Relaxed point defects in CsZn3CdGa3Al2Se9Te3 (P1)

Each is one defect in a periodic cell, named by the atoms that it adds and removes. Nearby atoms may have rearranged, and its site needn't be the most stable one. Unless it was free, the lattice is the bulk crystal's, which may come from another functional.

Al in place of one Se atom (Al7Cd3Cs3Ga9Se26Te9Zn9, charge +1), relaxed in r2SCAN+rVV10:
66
Lattice="-5.4308 4.8465 7.7664 6.2613 -3.6694 7.821 8.8824 12.1461 -7.8346" pbc="T T T"
Ga 7.916 8.998 -4.392
Zn 6.219 14.061 -2.655
Se 8.826 10.246 -2.497
Se 5.407 11.847 -1.837
Al 10.581 8.872 -1.645
Se 4.611 5.32 -1.267
Se 9.653 6.91 -0.726
Ga 3.543 12.269 -0.407
Ga 6.21 3.84 -0.268
Cs 6.356 8.397 -0.35
Cd 2.566 5.624 0.311
Te 11.691 9.981 0.508
Te 2.81 9.859 0.597
Te 7.828 11.542 1.025
Te 1.653 3.189 1.151
Te 7.371 5.19 1.671
Te 4.475 13.602 1.676
Ga 0.772 10.442 2.291
Ga 9.79 10.45 2.337
Ga 3.591 2.037 2.453
Se 12.613 6.845 2.481
Al 3.704 7.67 2.8
Se 2.675 -0.133 2.914
Se 8.919 8.28 2.855
Se -0.342 8.416 2.885
Al 6.116 11.963 2.922
Al 8.946 3.564 3.021
Al -0.082 3.65 3.048
Ga 5.317 5.662 3.247
Se -0.929 1.503 3.527
Se 7.94 1.52 3.61
Se 5.246 9.729 3.599
Zn 1.485 7.309 3.92
Zn 10.698 7.101 4.016
Se 4.418 3.48 4.18
Se 1.661 11.697 4.158
Se 10.583 11.727 4.22
Zn 0.952 0.314 4.593
Zn 7.312 8.643 4.643
Zn -1.923 8.877 4.692
Se 7.045 13.278 4.718
Se 9.861 4.854 4.83
Se 0.83 5.019 4.791
Zn 6.144 1.981 5.183
Zn 3.467 10.359 5.226
Se -2.888 6.637 5.382
Se 6.206 6.596 5.415
Se 5.382 -0.242 6.007
Se 2.585 8.19 5.968
Al 7.927 5.174 6.209
Al -1.104 5.285 6.216
Se 1.875 1.615 6.43
Se 8.176 10.025 6.43
Se -2.043 3.296 7.089
Se 6.844 3.303 7.153
Ga 3.504 0.199 7.422
Cs 3.446 4.755 7.624
Cs 9.735 13.276 7.647
Cd -0.053 1.949 8.203
Cd 6.223 10.432 8.161
Te 0.029 6.354 8.377
Te 5.155 7.944 8.792
Te 4.476 1.519 9.521
Se 0.914 3.201 10.297
Ga 2.518 1.725 11.254
Zn -0.998 3.463 11.817

Al in place of one Se atom (Al7Cd3Cs3Ga9Se26Te9Zn9, charge +3), loosely relaxed in r2SCAN+rVV10:
66
Lattice="-5.4308 4.8465 7.7664 6.2613 -3.6694 7.821 8.8824 12.1461 -7.8346" pbc="T T T"
Ga 7.908 9.037 -4.4
Zn 5.901 13.941 -2.686
Se 8.8 10.266 -2.439
Se 5.325 11.815 -1.793
Al 10.57 8.893 -1.597
Se 4.606 5.27 -1.367
Se 9.608 6.979 -0.648
Ga 6.243 3.88 -0.382
Ga 3.429 12.334 -0.397
Cs 6.184 8.364 -0.163
Cd 2.654 5.686 0.345
Te 2.748 10.002 0.546
Te 11.669 10.044 0.575
Te 7.771 11.528 1.021
Te 1.595 3.211 1.153
Te 7.226 5.162 1.715
Te 4.458 13.689 1.655
Ga 3.589 2.016 2.334
Ga 0.84 10.544 2.313
Se 3.717 6.893 2.416
Ga 9.691 10.424 2.36
Se 12.602 6.928 2.532
Se 2.688 -0.17 2.771
Se -0.026 8.347 2.874
Se 8.855 8.277 2.891
Al 8.939 3.599 3.026
Al -0.105 3.776 3.023
Al 6.128 12.104 2.992
Ga 5.278 5.401 3.438
Se 8.048 1.464 3.531
Se 5.281 9.985 3.53
Se -0.947 1.53 3.646
Zn 2.021 7.702 3.886
Zn 10.634 7.078 4.026
Se 4.399 3.267 4.212
Se 1.661 11.778 4.222
Se 10.49 11.777 4.227
Zn 1.096 0.064 4.549
Zn 7.156 8.784 4.6
Zn -1.736 8.871 4.551
Se 7.07 13.417 4.778
Se 9.812 4.869 4.853
Zn 6.322 1.97 5.16
Zn 3.586 10.481 5.185
Se -2.814 6.641 5.344
Se 6.11 6.625 5.37
Al -0.077 2.843 5.492
Se 5.391 -0.217 5.954
Al -1.09 5.278 6.145
Se 2.761 8.266 6.051
Al 7.87 5.256 6.219
Se 1.848 1.676 6.352
Se 8.127 10.113 6.398
Se -1.89 3.144 7.066
Se 6.878 3.295 7.106
Ga 3.688 0.141 7.527
Cs 3.595 4.884 7.612
Cs 9.682 13.266 7.604
Te 0.089 6.325 8.248
Cd 6.229 10.522 8.18
Cd 0.126 1.758 8.494
Te 5.19 8.018 8.849
Te 4.48 1.661 9.539
Se 0.975 3.304 10.341
Ga 2.501 1.735 11.28
Zn -1.035 3.48 11.79

Al in place of one Se atom (Al7Cd3Cs3Ga9Se26Te9Zn9, charge +5), loosely relaxed in r2SCAN+rVV10:
66
Lattice="-5.4308 4.8465 7.7664 6.2613 -3.6694 7.821 8.8824 12.1461 -7.8346" pbc="T T T"
Ga 7.951 9.026 -4.37
Se 7.789 13.314 -4.339
Zn 5.7 13.902 -2.782
Se 8.81 10.24 -2.404
Se 5.315 11.832 -1.751
Al 10.592 8.852 -1.615
Se 4.596 5.316 -1.309
Se 9.602 6.997 -0.605
Ga 3.401 12.348 -0.354
Ga 6.274 3.975 -0.344
Cs 6.172 8.384 -0.109
Cd 2.635 5.751 0.395
Te 11.632 10.055 0.543
Te 2.754 10.021 0.593
Te 1.755 3.103 1.021
Te 7.742 11.557 0.968
Te 4.468 13.732 1.652
Te 7.222 5.233 1.772
Ga 9.633 10.43 2.311
Ga 0.85 10.58 2.345
Ga 3.658 2.03 2.484
Al -0.271 3.227 2.511
Se 3.694 6.906 2.469
Se 12.603 6.952 2.588
Se 2.809 -0.206 2.719
Se 8.842 8.289 2.898
Se -0.037 8.389 2.889
Al 6.125 12.112 2.976
Al 8.937 3.675 3.065
Se 8.056 1.527 3.535
Ga 5.269 5.442 3.496
Se 5.264 10.009 3.547
Zn 2 7.738 3.925
Zn 10.587 7.103 4.085
Se 10.417 11.81 4.177
Se 4.373 3.329 4.331
Se 1.648 11.811 4.268
Zn 1.247 -0.155 4.502
Zn 7.128 8.796 4.604
Zn -1.7 9.007 4.555
Se 7.092 13.409 4.758
Se 9.82 4.903 4.911
Zn 6.34 2.023 5.173
Zn 3.579 10.51 5.217
Al -0.132 2.448 5.28
Se -2.835 6.72 5.27
Se 6.101 6.666 5.424
Se 5.441 -0.204 5.923
Se 2.759 8.295 6.087
Se 1.834 1.64 6.232
Al 7.865 5.292 6.264
Se 8.155 10.136 6.373
Al -1.467 5.541 6.67
Se -1.764 3.162 6.845
Se 6.873 3.317 7.138
Ga 3.693 0.107 7.438
Cs 9.62 13.208 7.499
Cs 3.652 4.923 7.743
Cd 6.273 10.6 8.119
Te 0.17 6.403 8.408
Cd 0.16 1.769 8.474
Te 5.23 8.145 8.912
Te 4.562 1.566 9.508
Se 1.088 3.298 10.287
Ga 2.566 1.686 11.237
Zn -0.916 3.431 11.762

Al in place of one Se atom (Al7Cd3Cs3Ga9Se26Te9Zn9, charge -1), relaxed in r2SCAN+rVV10:
66
Lattice="-5.4308 4.8465 7.7664 6.2613 -3.6694 7.821 8.8824 12.1461 -7.8346" pbc="T T T"
Ga 7.923 8.989 -4.376
Zn 6.219 14.039 -2.67
Se 8.812 10.256 -2.471
Se 5.373 11.857 -1.821
Al 10.561 8.879 -1.608
Se 4.681 5.161 -1.54
Se 9.62 6.92 -0.703
Ga 3.485 12.285 -0.383
Ga 6.215 3.864 -0.273
Cs 6.258 8.309 -0.256
Cd 2.943 5.987 0.216
Te 11.685 9.986 0.534
Te 2.793 9.92 0.596
Te 7.804 11.533 1.038
Te 1.717 3.388 1.08
Te 4.484 13.621 1.692
Te 7.242 5.168 1.79
Ga 0.79 10.433 2.322
Ga 9.764 10.436 2.344
Ga 3.526 2.071 2.382
Se 12.602 6.848 2.52
Al 3.409 6.946 2.504
Se -0.223 8.329 2.803
Se 2.635 -0.119 2.875
Se 8.886 8.29 2.904
Al 8.908 3.569 3.036
Al -0.001 3.694 3.01
Al 6.13 11.983 2.988
Se 7.971 1.457 3.514
Se -0.903 1.552 3.511
Ga 5.186 5.544 3.47
Se 5.273 9.835 3.575
Zn 10.664 7.084 4.045
Zn 1.633 7.344 4.053
Se 1.671 11.709 4.197
Se 10.574 11.709 4.221
Se 4.387 3.286 4.252
Zn -1.885 8.735 4.516
Zn 0.942 0.31 4.582
Zn 7.224 8.732 4.67
Se 0.801 5.003 4.839
Se 7.041 13.356 4.751
Se 9.837 4.849 4.854
Zn 6.207 1.893 5.121
Zn 3.508 10.327 5.209
Se -2.915 6.589 5.35
Se 6.215 6.639 5.491
Se 5.379 -0.3 6.003
Se 2.642 8.212 6.097
Al 7.891 5.177 6.248
Al -1.126 5.253 6.221
Se 1.869 1.594 6.436
Se 8.17 10.106 6.448
Se 6.875 3.215 7.04
Se -2.073 3.263 7.095
Ga 3.519 0.196 7.423
Cs 3.499 4.784 7.578
Cs -5.373 4.87 7.744
Cd -0.069 1.92 8.193
Cd 6.208 10.453 8.178
Te 0 6.348 8.359
Te 5.167 7.97 8.859
Te 4.482 1.532 9.505
Se 0.898 3.172 10.287
Ga 2.512 1.685 11.229
Zn -1.034 3.497 11.792

Al in place of one Se atom (Al7Cd3Cs3Ga9Se26Te9Zn9, charge -3), loosely relaxed in r2SCAN+rVV10:
66
Lattice="-5.4308 4.8465 7.7664 6.2613 -3.6694 7.821 8.8824 12.1461 -7.8346" pbc="T T T"
Ga 7.964 8.932 -4.427
Zn 6.181 14.007 -2.618
Se 8.826 10.239 -2.498
Se 5.396 11.865 -1.832
Al 10.592 8.902 -1.626
Se 4.594 5.218 -1.378
Se 9.679 6.957 -0.66
Ga 6.225 3.895 -0.269
Cs 6.325 8.339 -0.224
Cs 3.441 16.815 -0.046
Cd 2.605 5.667 0.349
Te 11.704 10.048 0.506
Te 1.51 3.081 0.968
Te 7.826 11.595 1.048
Te 3.026 9.302 1.124
Te 4.306 13.357 1.523
Te 7.339 5.183 1.767
Ga 3.484 2.105 2.345
Ga 9.774 10.468 2.339
Al 3.281 6.938 2.403
Ga 0.936 10.304 2.412
Se 12.644 6.813 2.469
Se 2.63 -0.102 2.882
Se -0.271 8.296 2.931
Se 8.933 8.326 2.914
Al -0.057 3.639 2.977
Al 6.087 12.112 2.958
Al 9.007 3.623 3.099
Ga 5.256 5.83 3.365
Se -0.951 1.526 3.548
Se 7.992 1.537 3.557
Se 5.336 9.983 3.647
Zn 10.77 7.114 4.022
Se 4.351 3.497 4.088
Zn 1.599 7.166 4.066
Se 10.611 11.758 4.196
Se 1.653 11.712 4.288
Zn 0.926 0.302 4.589
Zn -1.881 8.814 4.623
Zn 7.241 8.863 4.682
Se 7.067 13.461 4.715
Se 0.739 4.894 4.855
Se 9.917 4.927 4.899
Zn 6.173 2.152 5.075
Zn 3.529 10.375 5.242
Se -2.932 6.602 5.358
Se 6.292 6.728 5.475
Se 5.392 -0.114 5.938
Se 2.619 8.226 6.065
Al -1.171 5.237 6.233
Se 8.23 10.293 6.349
Se 1.863 1.639 6.418
Al 8.121 5.51 6.472
Ga 9.295 8.087 6.944
Se 6.92 3.425 6.961
Se -2.121 3.272 7.137
Ga 3.534 0.254 7.39
Cs 3.574 4.869 7.521
Cd 6.307 10.414 8.087
Cd -0.07 1.97 8.191
Te -0.012 6.365 8.342
Te 5.319 7.946 8.947
Te 4.507 1.585 9.479
Se 0.93 3.231 10.271
Ga 2.533 1.73 11.209
Zn -1.012 3.575 11.789

Al in place of one Se atom (Al7Cd3Cs3Ga9Se26Te9Zn9, charge +2, atomic moments summing to 0.5 μB), loosely relaxed in r2SCAN+rVV10:
66
Lattice="-5.4308 4.8465 7.7664 6.2613 -3.6694 7.821 8.8824 12.1461 -7.8346" pbc="T T T"
Ga 7.934 9.036 -4.386
Zn 6.219 14.06 -2.653
Se 8.834 10.266 -2.482
Se 5.419 11.837 -1.833
Al 10.583 8.891 -1.617
Se 4.671 5.281 -1.427
Se 9.64 6.938 -0.674
Cs 6.33 8.435 -0.365
Ga 3.593 12.283 -0.378
Ga 6.192 3.825 -0.293
Cd 2.493 5.359 -0.094
Te 11.705 9.989 0.53
Te 2.771 9.873 0.634
Te 7.837 11.557 1.02
Te 1.616 3.114 1.13
Te 7.25 5.231 1.672
Te 4.491 13.639 1.686
Ga 0.76 10.503 2.318
Ga 9.788 10.458 2.34
Ga 3.574 2.015 2.43
Se 12.608 6.861 2.495
Se -0.203 8.361 2.79
Se 2.685 -0.152 2.917
Al 3.769 7.911 2.887
Se 8.901 8.286 2.851
Al 6.161 12.04 2.925
Al -0.091 3.646 3.035
Al 8.893 3.598 3.024
Ga 5.226 5.612 3.336
Se -0.921 1.501 3.543
Se 7.969 1.5 3.567
Se 5.297 9.813 3.654
Zn 10.685 7.132 4.015
Se 4.369 3.448 4.192
Zn 1.388 7.274 4.155
Se 1.665 11.736 4.175
Se 10.573 11.719 4.234
Zn 0.972 0.323 4.602
Zn -1.869 8.777 4.559
Zn 7.344 8.635 4.671
Se 9.825 4.876 4.824
Se 0.85 4.966 4.822
Se 7.063 13.294 4.759
Zn 6.156 1.949 5.139
Zn 3.478 10.436 5.25
Se -2.869 6.625 5.357
Se 6.174 6.599 5.427
Se 5.395 -0.239 6.002
Se 2.663 8.209 5.986
Al 7.905 5.161 6.215
Al -1.114 5.261 6.226
Se 1.899 1.625 6.432
Se 8.186 9.995 6.471
Se -2.051 3.286 7.102
Se 6.824 3.272 7.12
Ga 3.516 0.199 7.423
Cs 9.707 13.242 7.616
Cs 3.445 4.727 7.663
Cd -0.033 1.957 8.194
Cd 6.223 10.443 8.181
Te 0.03 6.35 8.371
Te 5.116 7.965 8.817
Te 4.483 1.522 9.525
Se 0.921 3.196 10.301
Ga 2.511 1.698 11.243
Zn -0.99 3.453 11.825

Al in place of one Se atom (Al7Cd3Cs3Ga9Se26Te9Zn9, charge -2, atomic moments summing to 0.4 μB), loosely relaxed in r2SCAN+rVV10:
66
Lattice="-5.4308 4.8465 7.7664 6.2613 -3.6694 7.821 8.8824 12.1461 -7.8346" pbc="T T T"
Ga 7.964 8.931 -4.449
Zn 6.163 14.014 -2.606
Se 8.826 10.226 -2.514
Se 5.373 11.854 -1.845
Al 10.598 8.896 -1.641
Se 4.552 5.282 -1.235
Se 9.689 6.94 -0.684
Ga 6.234 3.88 -0.283
Cs 6.369 8.389 -0.259
Cs 3.447 16.827 -0.063
Cd 2.435 5.69 0.356
Te 11.706 10.035 0.5
Te 1.54 3.121 1.049
Te 7.839 11.606 1.033
Te 3.038 9.283 1.082
Te 4.292 13.346 1.494
Te 7.407 5.161 1.718
Ga 9.781 10.482 2.33
Ga 3.521 2.087 2.386
Se 12.647 6.808 2.444
Ga 0.948 10.283 2.413
Al 3.343 7.006 2.487
Se 2.649 -0.103 2.901
Se 8.931 8.333 2.888
Al 6.087 12.115 2.93
Al -0.099 3.616 3.02
Se -0.301 8.323 2.987
Al 9.047 3.599 3.093
Ga 5.332 5.738 3.276
Se -0.968 1.495 3.561
Se 8.001 1.543 3.597
Se 5.329 9.982 3.625
Zn 1.507 7.092 4.041
Zn 10.773 7.126 3.983
Se 4.391 3.502 4.108
Se 10.606 11.767 4.201
Se 1.641 11.706 4.267
Zn 0.927 0.294 4.599
Zn 7.238 8.861 4.64
Zn -1.886 8.868 4.715
Se 7.068 13.453 4.697
Se 0.73 4.867 4.885
Se 9.925 4.934 4.878
Zn 6.189 2.138 5.127
Zn 3.523 10.386 5.215
Se -2.926 6.625 5.392
Se 6.251 6.711 5.383
Se 5.408 -0.113 5.963
Se 2.594 8.212 5.995
Al -1.186 5.237 6.261
Se 8.228 10.258 6.335
Se 1.874 1.638 6.418
Al 8.127 5.573 6.414
Ga 9.294 8.087 6.906
Se 6.891 3.506 6.989
Se -2.122 3.267 7.154
Ga 3.531 0.244 7.399
Cs 3.539 4.859 7.556
Cd 6.305 10.398 8.077
Cd -0.054 1.98 8.196
Te -0.005 6.373 8.358
Te 5.339 7.905 8.916
Te 4.503 1.569 9.501
Se 0.946 3.249 10.273
Ga 2.531 1.749 11.237
Zn -0.982 3.569 11.8

Al in place of one Te atom (Al7Cd3Cs3Ga9Se27Te8Zn9, charge +1), loosely relaxed in r2SCAN+rVV10:
66
Lattice="-5.4308 4.8465 7.7664 6.2613 -3.6694 7.821 8.8824 12.1461 -7.8346" pbc="T T T"
Ga 7.895 9.018 -4.363
Zn 6.251 14.26 -2.602
Se 8.735 10.226 -2.406
Se 5.405 12.036 -1.813
Al 10.494 8.846 -1.569
Se 4.636 5.069 -1.497
Se 9.521 6.873 -0.684
Ga 3.49 12.415 -0.43
Cs 6.2 8.355 -0.115
Cd 2.735 5.503 0.277
Te 2.757 10.06 0.499
Te 11.651 9.965 0.555
Te 7.801 11.649 1.05
Te 1.765 3.008 1.062
Te 6.959 4.761 1.583
Te 4.448 13.691 1.69
Al 6.023 2.258 2.087
Se 3.693 6.851 2.342
Ga 0.829 10.521 2.286
Ga 9.729 10.483 2.339
Ga 3.621 1.857 2.49
Se 12.584 6.867 2.506
Se -0.056 8.323 2.689
Al 0.006 3.549 2.945
Se 8.854 8.311 2.878
Se 2.619 -0.231 2.975
Al 8.961 3.716 3.002
Al 6.122 12.085 3.006
Se 7.891 1.606 3.541
Ga 5.159 5.375 3.491
Se 5.231 9.962 3.529
Se -0.939 1.498 3.588
Zn 1.773 7.131 3.831
Zn 10.708 7.262 4.046
Se 1.607 11.739 4.204
Se 10.572 11.807 4.201
Se 4.271 3.312 4.436
Zn -1.681 8.65 4.432
Zn 7.148 8.818 4.564
Zn 0.902 0.242 4.666
Se 0.943 4.911 4.68
Se 9.828 4.968 4.812
Se 7.022 13.369 4.822
Se -2.834 6.662 5.246
Zn 3.45 10.328 5.173
Se 6.129 6.619 5.332
Zn 6.136 1.928 5.364
Se 2.614 8.092 5.903
Se 5.41 -0.302 6.038
Al -0.9 5.495 6.093
Al 7.887 5.26 6.204
Se 8.092 10.116 6.397
Se 1.885 1.579 6.451
Ga 0.361 7.819 6.814
Se -1.897 3.596 7.12
Se 6.987 3.286 7.15
Ga 3.502 0.15 7.435
Cs 9.701 13.23 7.627
Cs 3.449 4.762 7.672
Cd -0.055 2.017 8.192
Cd 6.176 10.501 8.164
Te 5.132 7.978 8.814
Te 4.547 1.485 9.473
Se 0.934 3.293 10.272
Ga 2.548 1.738 11.153
Zn -0.999 3.443 11.838

Al in place of one Te atom (Al7Cd3Cs3Ga9Se27Te8Zn9, charge +3), loosely relaxed in r2SCAN+rVV10:
66
Lattice="-5.4308 4.8465 7.7664 6.2613 -3.6694 7.821 8.8824 12.1461 -7.8346" pbc="T T T"
Ga 7.882 9.032 -4.391
Zn 6.289 14.011 -2.64
Se 8.795 10.306 -2.49
Se 5.37 11.872 -1.831
Al 10.534 8.893 -1.638
Se 4.671 5.248 -1.447
Se 9.575 6.958 -0.704
Ga 3.489 12.367 -0.428
Ga 6.258 3.841 -0.347
Cs 6.211 8.392 -0.194
Cd 2.858 5.502 0.376
Te 2.769 9.991 0.551
Te 11.66 10.032 0.554
Te 1.659 3.074 1.011
Te 7.774 11.582 1.003
Te 7.19 5.188 1.738
Te 4.441 13.651 1.686
Ga 0.86 10.569 2.249
Ga 9.658 10.434 2.313
Ga 3.575 1.963 2.373
Se 3.599 6.832 2.505
Se 12.534 6.858 2.506
Se 2.656 -0.178 2.862
Se 8.843 8.271 2.879
Al 0.068 3.816 2.951
Se -0.045 8.3 2.97
Al 6.127 12.054 2.979
Al 8.878 3.607 3.069
Se -0.946 1.7 3.414
Ga 5.236 5.349 3.458
Se 5.262 9.927 3.507
Se 7.972 1.475 3.597
Zn 10.632 7.119 4.049
Zn 1.815 7.102 4.17
Se 1.628 11.733 4.2
Se 10.596 11.654 4.208
Se 4.342 3.245 4.277
Zn 0.859 0.331 4.457
Zn -1.918 8.794 4.644
Zn 7.15 8.769 4.588
Se 7.064 13.364 4.771
Se 0.916 4.898 4.919
Se 9.736 4.87 4.904
Zn 3.552 10.426 5.145
Zn 6.147 1.823 5.151
Se -2.807 6.574 5.331
Se 6.054 6.586 5.405
Se 5.374 -0.332 6.022
Se 2.737 8.256 6.052
Se 1.835 1.673 6.35
Al -1.068 5.184 6.255
Al 7.821 5.283 6.292
Se 8.093 10.069 6.407
Ga 3.249 -0.033 6.968
Se -2.08 3.258 7.119
Se 6.891 3.152 7.203
Cs 3.435 4.791 7.641
Cs 9.646 13.175 7.709
Cd -0.081 1.898 8.184
Cd 6.161 10.465 8.155
Te 0.053 6.353 8.35
Te 5.107 7.946 8.873
Al 6.097 2.551 9.499
Se 0.964 3.226 10.24
Ga 2.184 1.726 11.521
Zn -1.035 3.426 11.761

Al in place of one Te atom (Al7Cd3Cs3Ga9Se27Te8Zn9, charge +5), loosely relaxed in r2SCAN+rVV10:
66
Lattice="-5.4308 4.8465 7.7664 6.2613 -3.6694 7.821 8.8824 12.1461 -7.8346" pbc="T T T"
Ga 7.925 9.133 -4.314
Zn 5.964 13.976 -2.89
Se 8.783 10.281 -2.358
Se 5.432 11.883 -1.876
Al 10.562 8.906 -1.517
Se 4.538 5.152 -1.409
Se 9.616 6.948 -0.657
Ga 3.52 12.36 -0.552
Ga 6.482 4.271 -0.536
Cs 6.191 8.363 -0.193
Cd 2.722 5.739 0.432
Te 2.861 10.086 0.538
Te 11.729 10.059 0.562
Te 7.796 11.518 1.02
Te 1.694 3.136 1.053
Te 7.267 5.171 1.746
Te 4.664 13.665 1.741
Ga 9.761 10.404 2.296
Ga 0.899 10.572 2.27
Se 12.682 6.946 2.472
Se 3.705 6.95 2.494
Ga 3.281 2.341 2.849
Se 0.014 8.387 2.76
Al -0.099 3.74 2.927
Se 8.918 8.267 2.859
Al 9.018 3.569 2.999
Al 6.286 12.013 3.098
Se 2.745 -0.011 3.197
Se 8.036 1.45 3.453
Se -0.966 1.622 3.536
Ga 5.323 5.531 3.465
Se 5.369 9.922 3.526
Zn 10.709 7.072 3.97
Zn 1.781 7.326 3.962
Se 1.776 11.798 4.161
Se 10.427 11.795 4.2
Zn 4.518 -1.356 4.411
Se 4.6 3.382 4.406
Zn -1.72 8.824 4.377
Zn 7.266 8.772 4.599
Zn 0.669 0.317 4.785
Se 9.89 4.861 4.816
Se 0.862 5.011 4.768
Se 7.092 13.406 4.886
Zn 3.671 10.475 5.14
Zn 6.514 1.907 5.253
Se 6.209 6.665 5.409
Al -1.262 5.179 5.688
Se 2.791 8.239 5.972
Se 5.582 -0.21 6.179
Al 7.979 5.275 6.22
Se 2.047 1.681 6.268
Se 8.196 10.168 6.387
Se -1.966 3.333 7.021
Se 6.97 3.331 7.146
Ga 3.573 0.22 7.427
Cs 3.463 4.934 7.66
Cs 9.651 13.251 7.661
Cd 0.111 1.63 7.9
Cd 6.258 10.515 8.161
Te 5.238 8.025 8.801
Al -2.036 3.144 9.426
Te 4.414 1.681 9.464
Se 0.514 3.234 10.115
Ga 2.358 1.699 11.095
Se 3.289 3.005 13.017

Al in place of one Te atom (Al7Cd3Cs3Ga9Se27Te8Zn9, charge -1), loosely relaxed in r2SCAN+rVV10:
66
Lattice="-5.4308 4.8465 7.7664 6.2613 -3.6694 7.821 8.8824 12.1461 -7.8346" pbc="T T T"
Ga 7.887 8.99 -4.384
Zn 6.195 14.122 -2.705
Se 8.767 10.218 -2.459
Se 5.353 11.916 -1.833
Al 10.567 8.919 -1.575
Se 4.618 5.304 -1.354
Se 9.6 6.941 -0.7
Ga 6.225 3.862 -0.364
Ga 3.471 12.355 -0.425
Cs 6.22 8.441 -0.149
Cd 2.675 5.6 0.414
Te 2.725 9.993 0.526
Te 11.695 10.113 0.497
Te 7.846 11.655 1.034
Te 1.666 3.121 1.116
Te 7.218 5.19 1.723
Te 4.438 13.669 1.67
Ga 0.784 10.404 2.315
Ga 9.813 10.541 2.334
Ga 3.589 1.957 2.356
Se 12.561 6.831 2.496
Se 3.639 6.865 2.513
Se 2.622 -0.181 2.842
Se -0.101 8.238 2.898
Se 8.898 8.368 2.863
Al 8.917 3.597 3.028
Al 6.173 12.104 2.977
Al 0.005 3.637 3.082
Ga 5.231 5.345 3.437
Se -0.914 1.472 3.545
Se 5.294 9.976 3.516
Se 8.068 1.475 3.566
Zn 10.649 7.162 4.03
Zn 1.726 7.111 4.067
Se 1.626 11.701 4.183
Se 10.626 11.848 4.168
Se 4.413 3.227 4.255
Zn 0.92 0.234 4.567
Zn -1.776 8.779 4.635
Zn 7.185 8.772 4.569
Se 9.788 4.907 4.837
Se 7.048 13.413 4.775
Se 0.94 4.911 4.924
Zn 6.293 1.845 5.183
Zn 3.541 10.405 5.151
Se 6.111 6.596 5.358
Se -2.841 6.68 5.411
Se 5.401 -0.292 5.948
Se 2.692 8.251 6.006
Al 7.839 5.2 6.231
Al -1.073 5.284 6.196
Se 1.864 1.587 6.321
Se 8.107 10.097 6.399
Se 6.884 3.225 7.131
Se -2.043 3.314 7.073
Ga 3.654 0.46 7.442
Cs 9.698 13.285 7.58
Cs 3.485 4.605 7.755
Cd 0.021 2.009 8.142
Cd 6.171 10.437 8.158
Te 0.097 6.368 8.341
Te 5.134 7.916 8.836
Al 4.453 1.165 9.648
Se 0.855 3.291 10.266
Ga 2.659 1.925 11.095
Zn -1.036 3.518 11.777

Al in place of one Te atom (Al7Cd3Cs3Ga9Se27Te8Zn9, charge -3), loosely relaxed in r2SCAN+rVV10:
66
Lattice="-5.4308 4.8465 7.7664 6.2613 -3.6694 7.821 8.8824 12.1461 -7.8346" pbc="T T T"
Ga 7.957 9.137 -4.276
Se 7.091 7.143 -3.408
Zn 6.198 14.07 -2.684
Se 8.894 10.375 -2.374
Se 5.377 11.887 -1.83
Se 4.535 5.107 -1.602
Al 10.622 8.997 -1.465
Se 9.7 6.985 -0.607
Ga 3.468 12.29 -0.425
Cs 6.184 8.443 -0.152
Cd 2.685 5.559 0.242
Te 2.722 9.986 0.456
Te 11.757 10.261 0.583
Te 1.628 3.141 1.126
Te 7.84 11.652 1.092
Te 7.186 5.141 1.598
Te 4.437 13.668 1.683
Ga 3.579 2.001 2.327
Se 3.556 6.845 2.396
Ga 9.813 10.501 2.367
Se 12.614 6.917 2.504
Se -0.603 7.489 2.548
Ga 0.854 10.017 2.755
Se 2.642 -0.127 2.899
Al 8.947 3.549 2.909
Se 8.876 8.341 2.871
Al 6.159 12.144 3.025
Al -0.068 3.669 3.098
Ga 5.206 5.379 3.331
Se 8.042 1.442 3.476
Se -0.863 1.481 3.608
Se 5.255 10.035 3.58
Zn 1.481 7.066 3.844
Zn 10.676 7.16 4.01
Se 4.421 3.267 4.207
Se 10.535 11.733 4.283
Zn -1.904 8.461 4.433
Zn 7.171 8.818 4.579
Zn 1.033 0.378 4.685
Se 9.778 4.9 4.711
Se 7.055 13.456 4.824
Se 0.933 4.881 4.966
Zn 6.309 1.857 5.106
Zn 3.469 10.568 5.197
Se 6.112 6.609 5.258
Se -2.971 6.524 5.515
Se 2.58 8.266 5.767
Se 5.397 -0.211 6.011
Al -1.103 5.226 6.213
Al 7.893 5.262 6.151
Se 8.108 10.084 6.441
Se 1.944 1.716 6.452
Se 6.939 3.264 6.996
Se -2.049 3.256 7.111
Ga 0.76 8.645 7.267
Ga 3.789 0.683 7.636
Cs 3.521 4.78 7.605
Cs 9.667 13.277 7.671
Cd 0.032 2.018 8.215
Te 0.075 6.338 8.325
Cd 6.203 10.351 8.264
Te 5.274 7.834 8.916
Al 4.633 1.594 9.804
Se 0.876 3.216 10.368
Ga 2.627 1.687 11.166
Zn -1.016 3.564 11.841
